Relaxed point defects in InAl3P4 (P63mc)

Each is one defect in a periodic cell, named by the atoms that it adds and removes. Nearby atoms may have rearranged, and its site needn't be the most stable one. Unless it was free, the lattice is the bulk crystal's, which may come from another functional.

One interstitial In atom (Al18In7P24, charge +1), relaxed in r2SCAN:
49
Lattice="3.9368 -6.8187 6.4742 -7.8735 0 6.4742 -3.9368 -6.8187 -6.4742" pbc="T T T"
Al -5.872 -7.908 -3.231
Al -2.049 -7.937 -3.202
P -3.867 -4.611 -0.866
P -5.82 -7.928 -0.849
P -2.064 -7.902 -0.847
Al -5.782 -5.626 -0.058
Al -3.934 -9.072 0.006
In -0.026 -9.107 0.026
Al -1.964 -5.701 -0.001
Al -0.011 -2.251 0.013
In -3.917 -2.271 0.054
In -7.874 -6.859 1.171
P -1.893 -12.514 2.404
P -3.91 -8.958 2.373
P -9.995 -5.66 2.405
P -5.761 -5.667 2.396
P -2.02 -5.713 2.365
P -0.014 -2.163 2.383
P -7.874 -9.142 2.571
P -0.002 -9.049 2.569
P -3.919 -2.253 2.603
In -3.95 -11.319 3.244
Al -1.979 -7.908 3.247
Al -3.855 -4.547 3.223
Al -0.059 -11.311 3.257
Al -5.826 -7.944 3.27
In 0.014 -4.525 3.276
In -7.876 -4.43 3.306
P -7.952 -11.46 5.601
P -5.844 -7.946 5.627
P -2.027 -7.936 5.623
P 2.06 -7.903 5.63
P -3.919 -4.878 5.559
P -5.996 -1.121 5.619
P -3.938 -11.322 5.792
P -7.855 -4.553 5.829
P -0.009 -4.555 5.825
In -3.942 -2.564 6.338
Al -6.029 -12.458 6.421
Al -3.931 -9.042 6.473
Al -5.908 -5.757 6.478
Al -1.948 -5.759 6.504
Al 1.965 -5.709 6.503
P -3.94 -8.926 8.846
P -5.83 -5.725 8.845
P -2.049 -5.73 8.873
Al -5.89 -7.913 9.726
Al -1.986 -7.934 9.72
Al -3.949 -4.629 9.715

One interstitial In atom (Al18In7P24, charge +2, atomic moments summing to 0.5 μB), loosely relaxed in r2SCAN:
49
Lattice="3.9368 -6.8187 6.4742 -7.8735 0 6.4742 -3.9368 -6.8187 -6.4742" pbc="T T T"
Al -5.881 -7.914 -3.23
Al -2.068 -7.947 -3.181
P -3.834 -4.594 -0.889
P -5.825 -7.916 -0.834
P -2.079 -7.901 -0.835
Al -5.73 -5.616 -0.083
Al -3.938 -9.084 0.027
In -0.03 -9.081 0.033
Al -1.959 -5.705 0.01
In -3.91 -2.252 0.047
Al -0.015 -2.248 0.033
In -7.873 -6.845 1.142
P -1.871 -12.527 2.392
P -3.907 -8.981 2.391
P -9.951 -5.692 2.379
P -5.797 -5.7 2.382
P -2.036 -5.729 2.372
P -0.022 -2.172 2.399
P -7.876 -9.08 2.563
P 0.01 -9.048 2.567
P -3.93 -2.254 2.599
In -3.935 -11.348 3.238
Al -0.042 -11.309 3.232
Al -3.868 -4.546 3.211
Al -5.808 -7.958 3.293
Al -1.977 -7.924 3.254
In -0.001 -4.536 3.282
In -7.874 -4.42 3.339
P -7.976 -11.419 5.572
P -5.829 -7.957 5.642
P -2.037 -7.95 5.626
P 2.07 -7.897 5.629
P -3.929 -4.87 5.556
P -5.994 -1.099 5.637
P -3.931 -11.365 5.807
P -7.85 -4.552 5.848
P -0.02 -4.556 5.826
In -3.946 -2.563 6.318
Al -6.075 -12.432 6.386
Al -3.924 -9.063 6.496
Al -5.91 -5.764 6.487
Al -1.95 -5.766 6.496
Al 1.958 -5.705 6.489
P -5.836 -5.716 8.846
P -3.934 -8.933 8.862
P -2.052 -5.72 8.866
Al -5.882 -7.909 9.729
Al -1.983 -7.923 9.72
Al -3.954 -4.611 9.683

P in place of one Al atom (Al17In6P25, charge +1, atomic moments summing to 0.5 μB), loosely relaxed in r2SCAN:
48
Lattice="3.9368 -6.8187 6.4742 -7.8735 0 6.4742 -3.9368 -6.8187 -6.4742" pbc="T T T"
Al -5.863 -7.898 -3.241
Al -1.992 -7.943 -3.237
Al -3.958 -4.57 -3.238
P -2.042 -7.93 -0.862
P -5.788 -7.852 -0.806
P -3.952 -4.701 -0.816
In -7.905 -9.085 0.027
Al -3.889 -9.082 0.032
In 0.013 -9.112 0.027
Al -9.91 -5.718 0.02
P -5.847 -5.719 -0.011
Al -1.954 -5.744 0.009
Al -0.011 -2.264 0.004
In -3.963 -2.272 0.051
P -5.782 -5.738 2.304
P -1.893 -12.528 2.379
P -3.914 -8.994 2.394
P -9.947 -5.731 2.397
P -2.033 -5.731 2.374
P -0.002 -2.167 2.388
P -7.872 -9.086 2.567
P 0.011 -9.09 2.588
P -3.925 -2.243 2.601
Al -5.87 -7.968 3.211
Al -1.976 -7.935 3.244
In -7.883 -4.528 3.209
Al -3.89 -4.547 3.208
In -3.954 -11.366 3.257
In 0.014 -4.537 3.26
P -7.894 -11.473 5.611
P -5.818 -7.906 5.591
P -2.062 -7.911 5.616
P 2.04 -7.937 5.621
P -3.933 -4.637 5.59
P -6.014 -1.092 5.617
P -3.976 -11.373 5.82
P -7.863 -4.557 5.775
P -0.013 -4.553 5.809
Al -3.94 -9.055 6.471
Al -5.874 -5.696 6.467
Al -2.001 -5.702 6.473
Al 1.977 -5.712 6.468
P -3.932 -8.976 8.841
P -5.815 -5.727 8.848
P -2.066 -5.724 8.852
Al -5.875 -7.935 9.713
Al -2.001 -7.926 9.716
Al -3.942 -4.568 9.71

P in place of one In atom (Al18In5P25, charge +2), loosely relaxed in r2SCAN:
48
Lattice="3.9368 -6.8187 6.4742 -7.8735 0 6.4742 -3.9368 -6.8187 -6.4742" pbc="T T T"
Al -3.937 -4.607 -3.304
Al -5.868 -7.94 -3.238
P -5.755 -7.929 -0.859
P -3.902 -4.674 -0.911
P -1.855 -8.05 -0.76
Al -1.995 -12.486 0.009
P -0.004 -9.109 0.004
Al -5.848 -5.724 0.004
Al -1.94 -5.689 0.008
In -3.94 -2.286 0.027
Al -0.002 -2.221 0.003
Al -3.929 -9.138 0.06
Al -9.821 -5.664 0.062
P 0.004 -9.074 2.303
P -1.894 -12.555 2.368
P -3.97 -9.001 2.423
P -9.899 -5.742 2.425
P -5.817 -5.736 2.395
P -2.072 -5.701 2.365
P 0.013 -2.154 2.391
P -7.873 -9.075 2.528
P -3.935 -2.258 2.579
Al -7.858 -11.322 3.228
Al -9.83 -7.971 3.231
Al -5.933 -7.942 3.233
Al -2.037 -7.906 3.172
Al -3.956 -4.562 3.237
In -3.941 -11.381 3.265
In -7.851 -4.521 3.266
In -0.029 -4.521 3.262
P -2.09 -7.937 5.567
P 2.05 -7.878 5.567
P -3.983 -4.708 5.611
P -6.018 -1.029 5.612
P -7.866 -11.226 5.714
P -6.033 -8.033 5.716
P -3.909 -11.402 5.812
P -0.038 -4.571 5.81
P -7.867 -4.525 5.812
In -3.943 -2.285 6.442
Al -3.95 -9.137 6.484
Al -5.937 -5.689 6.533
Al -2.028 -5.726 6.477
P -3.911 -8.984 8.84
P -5.817 -5.678 8.898
P -2.073 -5.712 8.866
Al -5.833 -7.902 9.643
Al -1.987 -7.912 9.71

P in place of one In atom (Al18In5P25, charge +1, atomic moments summing to 0.5 μB), loosely relaxed in r2SCAN:
48
Lattice="3.9368 -6.8187 6.4742 -7.8735 0 6.4742 -3.9368 -6.8187 -6.4742" pbc="T T T"
Al -3.937 -4.577 -3.268
Al -5.869 -7.934 -3.24
P -5.769 -7.926 -0.861
P -3.904 -4.682 -0.881
P -1.89 -8.018 -0.806
Al -1.968 -12.479 0.008
Al -3.907 -9.111 0.034
P -0.001 -9.114 -0.001
Al -5.859 -5.72 0.002
Al -1.947 -5.716 0.009
In -3.936 -2.287 0.019
Al -0.002 -2.232 0.002
P -1.884 -12.545 2.376
P -3.953 -8.987 2.403
P -9.918 -5.732 2.403
P -5.818 -5.728 2.388
P -2.067 -5.719 2.375
P 0.013 -2.16 2.387
P -7.871 -9.076 2.529
P -0.007 -9.081 2.458
P -3.935 -2.257 2.577
Al -7.87 -11.342 3.224
Al -9.837 -7.954 3.23
Al -5.913 -7.937 3.227
Al -2.01 -7.925 3.212
Al -3.948 -4.564 3.234
In -3.939 -11.364 3.258
In -7.865 -4.526 3.258
In -0.019 -4.531 3.257
P -2.087 -7.931 5.598
P 2.057 -7.878 5.596
P -3.971 -4.694 5.61
P -6.014 -1.045 5.61
P -7.874 -11.287 5.66
P -5.982 -8 5.657
P -3.917 -11.387 5.81
P -0.027 -4.563 5.809
P -7.869 -4.537 5.81
In -3.943 -2.282 6.45
Al -5.911 -12.48 6.504
Al -3.971 -9.107 6.48
Al -5.924 -5.714 6.503
Al -2.019 -5.719 6.479
P -3.933 -8.981 8.847
P -5.819 -5.703 8.877
P -2.068 -5.714 8.864
Al -5.87 -7.92 9.679
Al -1.996 -7.92 9.706

In in place of one P atom (Al18In7P23, charge -2), loosely relaxed in r2SCAN:
48
Lattice="3.9368 -6.8187 6.4742 -7.8735 0 6.4742 -3.9368 -6.8187 -6.4742" pbc="T T T"
Al -1.997 -7.962 -3.271
Al -3.934 -4.677 -3.194
P -5.824 -7.927 -0.875
P -2.07 -7.921 -0.928
P -3.937 -4.724 -0.805
Al -1.899 -12.524 0.027
Al -3.921 -9.07 -0.027
In -0.005 -9.119 0.028
Al -2.007 -5.758 0.032
Al -5.89 -5.72 0.019
P -4.004 -8.947 2.342
P -9.932 -5.795 2.345
P -1.89 -12.604 2.399
P -5.858 -5.684 2.389
P -2.111 -5.655 2.397
P 0.005 -2.207 2.383
P -7.865 -9.065 2.55
P -3.937 -2.246 2.524
In 0.004 -9.057 2.695
Al -7.836 -11.344 3.203
Al -5.901 -7.9 3.205
Al -3.974 -4.506 3.21
Al -1.951 -1.155 3.212
In -3.884 -11.3 3.255
Al -2.117 -7.851 3.274
In 0.019 -4.598 3.256
In -7.953 -4.515 3.256
P -7.871 -11.495 5.54
P -5.812 -7.913 5.551
P -3.94 -4.649 5.591
P -5.987 -1.106 5.594
P -2.117 -7.885 5.666
P 2.103 -7.899 5.667
P -3.939 -11.365 5.815
P -7.893 -4.575 5.815
P 0.021 -4.573 5.815
Al -5.952 -12.522 6.446
In -0.012 -9.109 6.391
Al -5.881 -5.729 6.445
Al -3.973 -9.049 6.504
Al -1.998 -5.693 6.49
Al -7.863 -2.268 6.489
In -3.94 -2.288 6.486
P -5.747 -5.654 8.818
P -3.869 -8.962 8.87
P -2.019 -5.685 8.859
Al -1.948 -7.914 9.684
Al -5.757 -7.838 9.746

In in place of one P atom (Al18In7P23, charge -1, atomic moments summing to 0.4 μB), loosely relaxed in r2SCAN:
48
Lattice="3.9368 -6.8187 6.4742 -7.8735 0 6.4742 -3.9368 -6.8187 -6.4742" pbc="T T T"
Al -2 -7.955 -3.259
Al -5.871 -7.95 -3.26
Al -3.915 -4.754 -3.196
P -5.82 -7.908 -0.879
P -2.069 -7.91 -0.913
P -3.933 -4.668 -0.835
Al -1.914 -12.508 0.009
In -0.019 -9.18 -0.03
Al -3.929 -9.061 -0.029
Al -5.892 -5.701 0.001
Al -1.997 -5.736 0.016
P -4.036 -8.959 2.341
P -9.901 -5.767 2.338
P -1.901 -12.556 2.384
P -5.834 -5.697 2.375
P -2.097 -5.682 2.387
P 0.01 -2.197 2.389
P -7.892 -9.074 2.543
P -3.908 -2.246 2.534
In -0.003 -8.98 2.657
Al -5.927 -7.911 3.207
Al -3.956 -4.521 3.218
In -3.922 -11.297 3.263
Al -2.188 -7.87 3.31
In 0.014 -4.587 3.259
In -7.898 -4.518 3.267
P -7.872 -11.526 5.519
P -5.833 -7.921 5.561
P -3.947 -4.648 5.597
P -5.985 -1.104 5.596
P -2.131 -7.879 5.682
P 2.108 -7.896 5.697
P -3.941 -11.353 5.813
P -7.881 -4.57 5.821
P 0.01 -4.561 5.812
Al -5.941 -12.525 6.43
In -0.017 -9.067 6.424
Al -3.987 -9.048 6.511
Al -5.883 -5.739 6.452
Al -2.004 -5.681 6.489
Al -7.85 -2.268 6.499
In -3.935 -2.28 6.478
P -5.78 -5.712 8.829
P -3.836 -8.978 8.873
P -2.026 -5.698 8.853
Al -1.927 -7.917 9.692
Al -3.922 -4.552 9.656
Al -5.688 -7.883 9.804

In in place of one P atom (Al18In7P23, charge -3, atomic moments summing to 0.3 μB), loosely relaxed in r2SCAN:
48
Lattice="3.9368 -6.8187 6.4742 -7.8735 0 6.4742 -3.9368 -6.8187 -6.4742" pbc="T T T"
Al -1.995 -7.959 -3.267
Al -3.931 -4.714 -3.183
P -5.833 -7.929 -0.882
P -2.058 -7.924 -0.924
P -3.937 -4.776 -0.797
Al -1.901 -12.534 0.036
In -0.005 -9.13 0.034
Al -3.929 -9.049 -0.033
Al -1.997 -5.773 0.04
Al -5.905 -5.742 0.02
P -4.015 -8.903 2.33
P -9.92 -5.8 2.349
P -1.88 -12.629 2.395
P -5.862 -5.687 2.384
P -2.098 -5.663 2.405
P 0.005 -2.205 2.388
P -7.867 -9.069 2.542
P -3.94 -2.266 2.523
In 0.004 -9.082 2.714
Al -7.831 -11.351 3.199
In -3.868 -11.275 3.245
Al -5.915 -7.886 3.199
In -7.939 -4.488 3.242
Al -3.974 -4.521 3.208
Al -1.96 -1.165 3.208
Al -2.118 -7.854 3.275
In 0.018 -4.591 3.269
P -7.874 -11.505 5.538
P -5.825 -7.898 5.546
P -3.939 -4.657 5.594
P -5.989 -1.089 5.592
P -2.119 -7.879 5.665
P 2.112 -7.888 5.668
P -3.944 -11.346 5.831
P -7.893 -4.564 5.817
P 0.023 -4.571 5.83
Al -5.944 -12.512 6.448
In -0.01 -9.135 6.36
Al -5.889 -5.725 6.444
Al -3.98 -9.027 6.499
Al -1.995 -5.704 6.498
Al -7.863 -2.257 6.489
In -3.946 -2.288 6.47
P -5.757 -5.649 8.82
P -3.869 -8.925 8.865
P -2.014 -5.687 8.858
Al -1.936 -7.903 9.679
Al -5.761 -7.827 9.751

P in place of one Al atom (Al35In12P49, charge +2), relaxed in r2SCAN:
96
Lattice="0 0 -12.9485 0 -13.6374 0 -11.8103 -6.8187 0" pbc="T T T"
In -11.792 -15.923 -12.909
In -3.962 -15.862 -12.888
Al -7.812 -15.841 -12.91
Al -9.824 -12.525 -12.941
Al -5.923 -12.485 -12.929
Al -1.936 -12.5 -12.94
In -7.929 -9.091 -12.891
Al -3.891 -9.032 -12.906
Al -9.855 -5.762 -12.911
P -5.873 -5.704 -12.939
Al -1.993 -5.744 -12.905
Al -0.022 -2.257 -12.93
P -5.819 -5.73 -10.687
P -7.862 -15.782 -10.553
P -9.755 -12.553 -10.567
P -5.986 -12.553 -10.558
P -1.878 -12.548 -10.566
P -11.807 -8.984 -10.559
P -3.913 -8.992 -10.55
P -9.933 -5.75 -10.555
P -2.034 -5.745 -10.549
P -11.805 -15.914 -10.362
P -3.927 -15.892 -10.359
P -7.886 -9.11 -10.359
Al -5.882 -7.997 -9.753
Al -3.888 -4.547 -9.751
In -7.911 -18.153 -9.716
Al -9.826 -14.751 -9.694
Al -5.917 -14.749 -9.679
Al -1.926 -14.747 -9.689
In -11.792 -11.354 -9.673
Al -7.871 -11.418 -9.69
In -3.931 -11.376 -9.673
Al -0.006 -11.394 -9.696
Al -9.869 -7.953 -9.68
Al -1.976 -7.947 -9.673
P -5.82 -7.89 -7.377
P -3.946 -4.657 -7.375
P -9.754 -14.72 -7.32
P -5.986 -14.716 -7.311
P -1.883 -14.718 -7.314
P -7.877 -11.47 -7.315
P 0.001 -11.472 -7.321
P -9.926 -7.909 -7.312
P -2.05 -7.904 -7.305
P -7.866 -4.542 -7.166
P -3.936 -11.351 -7.123
P -0.008 -4.545 -7.124
Al -7.871 -15.873 -6.477
Al -9.825 -12.513 -6.458
Al -5.926 -12.505 -6.465
Al -1.948 -12.508 -6.459
In -7.863 -9.09 -6.458
Al -3.945 -9.048 -6.476
Al -9.862 -5.697 -6.48
Al -5.885 -5.693 -6.523
Al -2.001 -5.693 -6.472
In -3.935 -2.285 -6.461
Al -0.004 -2.243 -6.466
In -11.804 -15.916 -6.446
P -7.873 -15.805 -4.085
P -9.759 -12.55 -4.077
P -5.987 -12.549 -4.088
P -1.883 -12.55 -4.078
P -3.95 -8.973 -4.08
P -9.924 -5.732 -4.089
P -5.824 -5.728 -4.139
P -2.071 -5.722 -4.076
P -0.001 -2.164 -4.089
P -7.861 -9.087 -3.887
P -0.001 -9.095 -3.891
P -3.934 -2.286 -3.892
Al -9.863 -7.946 -3.25
Al -5.889 -7.905 -3.269
In -7.857 -4.551 -3.266
Al -3.973 -4.586 -3.268
Al -11.806 -18.213 -3.232
Al -9.822 -14.763 -3.234
Al -5.921 -14.757 -3.25
Al -7.868 -11.397 -3.236
In -3.938 -11.356 -3.216
Al -1.989 -7.94 -3.249
In -0.005 -4.538 -3.216
Al -1.943 -1.125 -3.234
P -9.726 -14.756 -0.851
P -5.979 -14.689 -0.868
P -1.896 -14.73 -0.85
P -7.87 -11.45 -0.852
P -9.951 -7.926 -0.869
P -2.036 -7.91 -0.864
P -11.76 -18.3 -0.85
P -5.841 -7.784 -0.804
P -4.058 -4.69 -0.8
P -3.942 -11.321 -0.659
P -0.038 -4.558 -0.66
P -7.741 -4.611 -0.641
